Relaxed structures: P3121 GaPO4(10-12) on I4/mmm Ca4Bi2O(001)

1 cell of GaPO4(10-12) on 3 of Ca4Bi2O(001), with [1-210] along [010]; the film is strained by +2.2% and −2.5% in the plane and +0.2% along its normal. The learned potential PET-MAD placed the film on the substrate, for up to three pairs of terminations. DFT then relaxed up to 6 Å on each side of the interface, with the rest of the substrate held and the rest of the film rigid, and the same atoms of each slab alone.

The strained slab of P3121 GaPO4(10-12) alone (18 Ga, 72 O and 18 P atoms), relaxed in r2SCAN+rVV10:
108
Lattice="4.7218 0 0 0 14.1655 0 0 0 33.6" pbc="T T F"
O 0.153 4.961 6.924
O 1.979 3.132 7.311
O 4.548 10.147 7.257
O 2.932 8.264 7.471
O 4.518 0.904 7.632
O 0.501 7.582 7.697
P 1.113 4.342 7.82
P 4.304 8.756 7.917
Ga 1.252 1.798 8.269
Ga 2.028 7.085 8.507
O 2.096 5.268 8.595
O 4.152 12.816 8.626
P 3.873 0.127 8.789
O 2.377 0.473 8.871
Ga 4.034 11.009 8.852
O 0.351 3.449 9.033
O 2.199 10.933 9.319
O 4.334 9.185 9.417
O 4.572 0.663 10.078
O 2.377 7.546 10.267
Ga 4.17 4.069 10.538
O 4.258 5.891 10.681
P 1.781 11.312 10.732
O 2.5 3.381 10.837
O 0.229 11.125 10.84
O 2.12 12.781 10.957
P 3.31 6.943 11.312
Ga 0.922 14.081 11.367
O 2.402 10.43 11.819
O 0.289 3.183 11.934
O 1.953 1.245 11.985
P 1.755 2.768 12.044
O 4.201 8.027 11.992
Ga 4.127 9.851 12.02
O 2.431 6.224 12.349
O 4.672 13.231 12.628
O 2.309 3.275 13.377
O 0.067 10.281 13.656
O 4.316 1.099 14.011
Ga 1.767 6.659 13.983
O 1.84 8.483 14.021
O 2.641 13.322 14.013
P 4.114 13.741 13.959
O 0.072 6.036 14.19
Ga 3.311 2.467 14.674
P 0.952 9.553 14.678
O 0.07 13.066 15.159
O 4.314 3.84 15.332
O 2.644 5.785 15.335
O 1.841 10.621 15.338
P 4.116 5.362 15.39
Ga 1.767 12.446 15.366
O 0.07 8.818 15.695
O 2.312 1.66 15.974
O 4.67 5.87 16.724
O 2.428 12.875 17.002
P 1.754 2.17 17.305
Ga 4.128 9.253 17.33
O 0.281 1.751 17.359
O 1.955 3.693 17.358
O 4.201 11.077 17.367
O 2.433 8.63 17.537
Ga 0.95 5.061 18.021
P 3.312 12.148 18.024
O 2.431 1.495 18.506
Ga 4.127 0.875 18.712
O 1.953 6.434 18.678
P 1.755 7.956 18.737
O 0.283 8.379 18.682
O 4.201 13.216 18.684
O 2.431 11.413 19.041
O 4.672 4.254 19.32
O 2.309 8.464 20.07
O 0.067 1.304 20.349
O 2.641 4.345 20.706
P 4.114 4.764 20.652
O 4.316 6.288 20.704
Ga 1.767 11.847 20.676
O 1.84 13.671 20.713
O 0.042 11.165 20.843
Ga 3.251 7.592 21.346
P 0.947 0.583 21.39
O 0.121 4.147 21.861
O 1.885 1.646 21.991
O 4.239 8.982 22.009
Ga 1.803 3.451 22.098
P 4.12 10.498 22.058
O 2.589 10.903 22.117
O 0.11 14.03 22.424
O 2.12 6.827 22.565
O 4.698 11.016 23.364
O 2.695 3.97 23.638
O 4.699 6.823 23.843
P 1.454 7.254 23.898
Ga 1.607 10.565 24.03
O 4.327 2.045 24.12
O 1.603 8.757 24.094
O 2.674 13.62 24.122
Ga 4.33 0.199 24.189
Ga 3.593 5.501 24.495
P 3.318 2.944 24.861
O 2.162 6.513 25.035
O 0.55 13.306 25.3
O 2.258 11.476 25.354
O 4.137 4.128 25.519
P 2.07 13.085 25.474
O 2.239 2.308 25.598
O 2.712 13.55 26.701
